Relaxed point defects in TiO2 (I41/amd)

Each is one defect in a periodic cell, named by the atoms that it adds and removes. Nearby atoms may have rearranged, and its site needn't be the most stable one. Unless it was free, the lattice is the bulk crystal's, which may come from another functional.

One interstitial Na atom (NaO96Ti48, charge +1), loosely relaxed in r2SCAN:
145
Lattice="0 -7.5558 9.5834 0 7.5558 9.5834 -11.3336 -7.5558 0" pbc="T T T"
O -3.957 -2.83 0.801
Ti -11.249 -8.45 1.213
Ti -7.589 -4.726 1.191
O -5.706 -4.769 1.612
O -1.889 -0.946 1.592
O -11.32 -8.487 3.182
O -7.569 -4.718 3.187
O -3.793 -4.734 3.182
O -3.794 -0.932 3.179
Ti -9.427 -8.493 3.608
Ti -9.454 -4.725 3.593
Ti -5.687 -4.726 3.608
Ti -1.892 -0.928 3.572
O -9.439 -6.607 4.003
O -5.669 -6.613 4.003
O -5.668 -2.832 3.993
O -1.888 -2.832 3.959
O -1.889 0.952 3.993
O -9.446 -8.496 5.583
O -9.441 -4.721 5.579
O -5.67 -4.724 5.583
O -1.891 -4.72 5.56
O -5.671 -0.94 5.582
O -1.893 -0.945 5.56
O -1.891 2.837 5.591
Ti -9.459 -10.388 5.973
Ti -9.443 -6.608 5.991
Ti -5.669 -6.614 5.991
Ti -9.405 -2.833 5.954
Ti -5.652 -2.834 5.973
Ti -1.889 -2.833 5.955
Ti -1.888 0.943 5.98
O -7.557 -6.609 6.395
O -3.779 -6.609 6.391
O -11.31 -2.832 6.386
O -7.536 -2.832 6.386
O -3.773 -2.831 6.38
O -0.007 -2.831 6.381
O -3.78 0.948 6.393
O -0.001 0.946 6.391
O -9.465 -10.389 7.968
O -9.447 -6.595 7.977
O -5.666 -6.627 7.977
O -1.889 -6.613 7.97
O -9.399 -2.832 7.958
O -5.648 -2.833 7.969
O -1.889 -2.834 7.953
O -1.89 0.946 7.97
O -5.665 0.963 7.977
O -1.889 4.723 7.992
Ti -11.23 -2.833 8.329
Ti -7.605 -10.388 8.385
Ti -7.557 -6.61 8.381
Ti -3.775 -6.614 8.372
Ti -7.508 -2.832 8.385
Ti -3.761 -2.832 8.372
Ti -0.018 -2.831 8.372
Ti -7.557 0.946 8.382
Ti -3.775 0.95 8.372
Ti -0.005 0.951 8.372
O -7.579 -8.501 8.788
O -3.762 -8.511 8.798
O -7.529 -4.72 8.788
O -3.766 -4.724 8.783
O -0.01 -4.724 8.783
O -7.528 -0.946 8.788
O -3.766 -0.941 8.783
O -0.01 -0.941 8.783
O -3.758 2.846 8.802
O -0.016 2.845 8.799
O -0.017 6.601 8.801
Na -1.89 4.723 10.206
O -11.318 -14.158 10.369
O -7.561 -10.388 10.371
O -11.318 -6.618 10.368
O -7.558 -6.61 10.365
O -3.798 -6.602 10.367
O -11.158 -2.833 10.384
O -7.556 -2.832 10.371
O -3.776 -2.832 10.362
O -0.007 -2.832 10.362
O -7.558 0.945 10.366
O -3.8 0.937 10.369
Ti -7.591 -8.497 10.774
Ti -3.87 -8.456 10.799
Ti -11.243 -4.767 10.798
Ti -7.521 -4.726 10.774
Ti -3.767 -4.714 10.772
Ti -0.01 -4.711 10.773
Ti -3.768 -0.955 10.773
Ti -0.011 -0.953 10.772
Ti -7.523 -0.941 10.775
Ti -3.865 2.784 10.795
O -9.458 -12.275 11.185
O -9.458 -8.498 11.184
O -5.707 -8.447 11.196
O -9.407 -4.771 11.196
O -5.656 -4.72 11.184
O -1.89 -4.721 11.185
O -9.408 -0.893 11.196
O -5.656 -0.944 11.185
O -1.89 -0.941 11.185
O -1.89 2.837 11.176
O -7.569 -8.504 12.771
O -11.319 -4.734 12.763
O -7.543 -4.718 12.771
O -3.774 -4.715 12.764
O -0.004 -4.715 12.765
O -3.774 -0.953 12.764
O -0.005 -0.951 12.764
O -7.544 -0.95 12.771
Ti -9.456 -8.495 13.177
Ti -5.692 -8.493 13.193
Ti -9.423 -4.726 13.192
Ti -5.659 -4.724 13.177
Ti -1.89 -4.71 13.185
Ti -1.891 -0.953 13.185
Ti -5.66 -0.938 13.176
Ti -1.89 2.822 13.155
O -9.441 -10.388 13.575
O -9.441 -6.613 13.586
O -5.669 -6.607 13.586
O -9.443 -2.832 13.576
O -5.668 -2.832 13.575
O -1.888 -2.832 13.604
O -1.888 0.939 13.576
O -9.442 -8.499 15.162
O -9.446 -4.724 15.166
O -5.676 -4.721 15.162
O -5.674 -0.943 15.162
O -1.891 -0.946 15.174
Ti -5.707 -2.833 15.537
Ti -9.443 -6.614 15.574
Ti -5.669 -6.608 15.574
Ti -1.888 -2.833 15.61
Ti -1.89 0.947 15.563
O -7.557 -6.61 15.979
O -7.578 -2.83 15.969
O -3.803 -2.831 15.969
O -0.001 0.947 15.976
O -5.713 -2.836 17.541
O -9.447 -6.629 17.56
Ti -3.883 -2.829 17.911
Ti -0.005 0.943 17.955
O -7.581 -4.72 18.371
